Relaxed structures: NbVW

In NbVW, every V atom was replaced by Zr or Mo. Each began in the structure of NbVW, and the atoms and the lattice relaxed within its symmetry.

NbVW (Imma), relaxed in vdW-DF2 (VASP):
{"group": "Imma", "cell": {"a": 5.208, "b": 5.347, "c": 7.447}, "sites": [["Nb", "4e", 0, 0.25, 0.3751], ["V", "4d", 0.25, 0.25, 0.75], ["W", "4a", 0, 0, 0]]}

NbVW (Imma), relaxed in r2SCAN+SOC (our DFT code):
{"group": "Imma", "cell": {"a": 5.121, "b": 5.216, "c": 7.293}, "sites": [["Nb", "4e", 0, 0.25, 0.3749], ["V", "4d", 0.25, 0.25, 0.75], ["W", "4a", 0, 0, 0]]}

NbVW (Imma), relaxed in HSE06 (our DFT code):
{"group": "Imma", "cell": {"a": 5.095, "b": 5.21, "c": 7.268}, "sites": [["Nb", "4e", 0, 0.25, 0.3753], ["V", "4d", 0.25, 0.25, 0.75], ["W", "4a", 0, 0, 0]]}

NbZrW (Imma), relaxed in r2SCAN (our DFT code):
{"group": "Imma", "cell": {"a": 5.261, "b": 5.704, "c": 7.715}, "sites": [["Nb", "4e", 0, 0.25, 0.1237], ["W", "4d", 0.25, 0.25, 0.75], ["Zr", "4b", 0, 0, 0.5]]}

NbZrW (Imma), relaxed in PBEsol (our DFT code):
{"group": "Imma", "cell": {"a": 5.242, "b": 5.609, "c": 7.671}, "sites": [["Nb", "4e", 0, 0.25, 0.1234], ["W", "4d", 0.25, 0.25, 0.75], ["Zr", "4b", 0, 0, 0.5]]}

NbZrW (Imma), relaxed in vdW-DF2 (VASP):
{"group": "Imma", "cell": {"a": 5.377, "b": 5.863, "c": 7.882}, "sites": [["Nb", "4e", 0, 0.25, 0.1242], ["W", "4d", 0.25, 0.25, 0.75], ["Zr", "4b", 0, 0, 0.5]]}

NbZrW (Imma), relaxed in r2SCAN+SOC (our DFT code):
{"group": "Imma", "cell": {"a": 5.268, "b": 5.695, "c": 7.715}, "sites": [["Nb", "4e", 0, 0.25, 0.1236], ["W", "4d", 0.25, 0.25, 0.75], ["Zr", "4b", 0, 0, 0.5]]}

NbZrW (Imma), relaxed in HSE06 (our DFT code):
{"group": "Imma", "cell": {"a": 5.238, "b": 5.711, "c": 7.672}, "sites": [["Nb", "4e", 0, 0.25, 0.124], ["W", "4d", 0.25, 0.25, 0.75], ["Zr", "4b", 0, 0, 0.5]]}

NbMoW (Imma), relaxed in r2SCAN (our DFT code):
{"group": "Imma", "cell": {"a": 5.229, "b": 5.311, "c": 7.456}, "sites": [["Mo", "4c", 0.25, 0.25, 0.25], ["Nb", "4e", 0, 0.25, 0.626], ["W", "4a", 0, 0, 0]]}

NbMoW (Imma), relaxed in PBEsol (our DFT code):
{"group": "Imma", "cell": {"a": 5.192, "b": 5.285, "c": 7.408}, "sites": [["Mo", "4d", 0.25, 0.25, 0.75], ["Nb", "4e", 0, 0.25, 0.3741], ["W", "4a", 0, 0, 0]]}

NbMoW (Imma), relaxed in vdW-DF2 (VASP):
{"group": "Imma", "cell": {"a": 5.345, "b": 5.438, "c": 7.627}, "sites": [["Mo", "4c", 0.25, 0.25, 0.25], ["Nb", "4e", 0, 0.25, 0.626], ["W", "4a", 0, 0, 0]]}

NbMoW (Imma), relaxed in r2SCAN+SOC (our DFT code):
{"group": "Imma", "cell": {"a": 5.225, "b": 5.315, "c": 7.456}, "sites": [["Mo", "4c", 0.25, 0.25, 0.25], ["Nb", "4e", 0, 0.25, 0.626], ["W", "4a", 0, 0, 0]]}

NbMoW (Imma), relaxed in HSE06 (our DFT code):
{"group": "Imma", "cell": {"a": 5.205, "b": 5.304, "c": 7.426}, "sites": [["Mo", "4d", 0.25, 0.25, 0.75], ["Nb", "4e", 0, 0.25, 0.3741], ["W", "4a", 0, 0, 0]]}

NbZrW (Imma), held on the lattice of NbVW, relaxed in r2SCAN (our DFT code):
{"group": "Imma", "cell": {"a": 5.125, "b": 5.213, "c": 7.295}, "sites": [["Nb", "4e", 0, 0.25, 0.3719], ["W", "4a", 0, 0, 0], ["Zr", "4d", 0.25, 0.25, 0.75]]}

NbZrW (Imma), held on the lattice of NbVW, relaxed in PBEsol (our DFT code):
{"group": "Imma", "cell": {"a": 5.081, "b": 5.19, "c": 7.247}, "sites": [["Nb", "4e", 0, 0.25, 0.3716], ["W", "4a", 0, 0, 0], ["Zr", "4d", 0.25, 0.25, 0.75]]}

NbZrW (Imma), held on the lattice of NbVW, relaxed in vdW-DF2 (VASP):
{"group": "Imma", "cell": {"a": 5.207, "b": 5.347, "c": 7.447}, "sites": [["Nb", "4e", 0, 0.25, 0.3718], ["W", "4a", 0, 0, 0], ["Zr", "4d", 0.25, 0.25, 0.75]]}

NbZrW (Imma), held on the lattice of NbVW, relaxed in r2SCAN+SOC (our DFT code):
{"group": "Imma", "cell": {"a": 5.121, "b": 5.216, "c": 7.293}, "sites": [["Nb", "4e", 0, 0.25, 0.3718], ["W", "4a", 0, 0, 0], ["Zr", "4d", 0.25, 0.25, 0.75]]}

NbZrW (Imma), held on the lattice of NbVW, relaxed in HSE06 (our DFT code):
{"group": "Imma", "cell": {"a": 5.095, "b": 5.21, "c": 7.266}, "sites": [["Nb", "4e", 0, 0.25, 0.3718], ["W", "4a", 0, 0, 0], ["Zr", "4d", 0.25, 0.25, 0.75]]}
